Relaxed point defects in Au15In16Th16 (I-43m)

Each is one defect in a periodic cell, named by the atoms that it adds and removes. Nearby atoms may have rearranged, and its site needn't be the most stable one. Unless it was free, the lattice is the bulk crystal's, which may come from another functional.

One In vacancy (Au30In31Th32), relaxed in r2SCAN:
93
Lattice="0 0 -13.7356 0 13.7356 0 13.7356 0 0" pbc="T T T"
Au 6.864 0.012 -13.723
Au 10.31 3.418 -13.72
Au 0.012 6.864 -13.723
Au 3.418 10.31 -13.72
Th 12.088 1.629 -12.106
Th 1.629 12.088 -12.106
Th 5.089 1.71 -12.025
In 8.581 1.72 -12.015
Th 1.71 5.089 -12.025
In 5.146 5.146 -11.989
Th 8.578 5.146 -12.028
In 11.997 5.141 -12.027
In 1.72 8.581 -12.015
Th 5.146 8.578 -12.028
In 8.587 8.587 -11.978
Th 12.012 8.574 -12.008
In 5.141 11.997 -12.027
Th 8.574 12.012 -12.008
In 12.042 12.042 -11.991
Au 10.31 0.015 -10.318
Au 6.83 3.431 -10.304
Au 13.675 3.41 -10.325
Au 3.431 6.83 -10.304
Au 10.274 6.881 -10.276
Au 0.015 10.31 -10.318
Au 6.881 10.274 -10.276
Au 3.41 13.675 -10.325
Th 1.71 1.71 -8.647
In 5.146 1.747 -8.59
Th 8.578 1.707 -8.589
In 11.997 1.708 -8.595
In 1.747 5.146 -8.59
In 8.576 5.136 -8.599
Th 12.02 5.142 -8.593
Th 1.707 8.578 -8.589
In 5.136 8.576 -8.599
In 11.978 8.586 -8.577
In 1.708 11.997 -8.595
Th 5.142 12.02 -8.593
In 8.586 11.978 -8.577
Th 12.012 12.012 -8.567
Th 5.269 5.269 -8.467
Th 8.452 8.452 -8.442
Au 0.012 0.012 -6.872
Au 3.431 3.431 -6.906
Au 10.274 3.46 -6.854
Au 13.725 6.866 -6.87
Au 3.46 10.274 -6.854
Au 10.283 10.283 -6.87
Au 6.866 13.725 -6.87
Th 8.452 5.294 -5.284
Th 5.294 8.452 -5.284
In 1.72 1.72 -5.155
Th 5.146 1.707 -5.158
Th 12.012 1.728 -5.162
Th 1.707 5.146 -5.158
In 5.136 5.136 -5.16
In 11.978 5.158 -5.15
Th 1.728 12.012 -5.162
In 5.158 11.978 -5.15
In 8.587 1.757 -5.149
In 1.757 8.587 -5.149
In 8.601 8.601 -5.134
Th 12.041 8.602 -5.133
Th 8.602 12.041 -5.133
In 12.027 12.027 -5.11
Au 6.881 3.46 -3.462
Au 3.46 6.881 -3.462
Au 10.283 6.866 -3.453
Au 6.866 10.283 -3.453
Au 3.418 0.015 -3.426
Au 0.015 3.418 -3.426
Au 13.731 10.342 -3.393
Au 10.342 13.731 -3.393
In 8.586 5.158 -1.758
In 5.158 8.586 -1.758
In 5.141 1.708 -1.739
Th 8.574 1.728 -1.723
In 12.042 1.744 -1.693
In 1.708 5.141 -1.739
Th 5.142 5.142 -1.715
Th 12.012 5.169 -1.724
Th 1.728 8.574 -1.723
Th 8.602 8.602 -1.695
In 12.027 8.626 -1.708
In 1.744 12.042 -1.693
Th 5.169 12.012 -1.724
In 8.626 12.027 -1.708
Th 1.629 1.629 -1.647
Th 12.169 12.169 -1.567
Au 3.41 3.41 -0.06
Au 6.866 6.866 -0.011
Au 10.342 10.342 -0.005
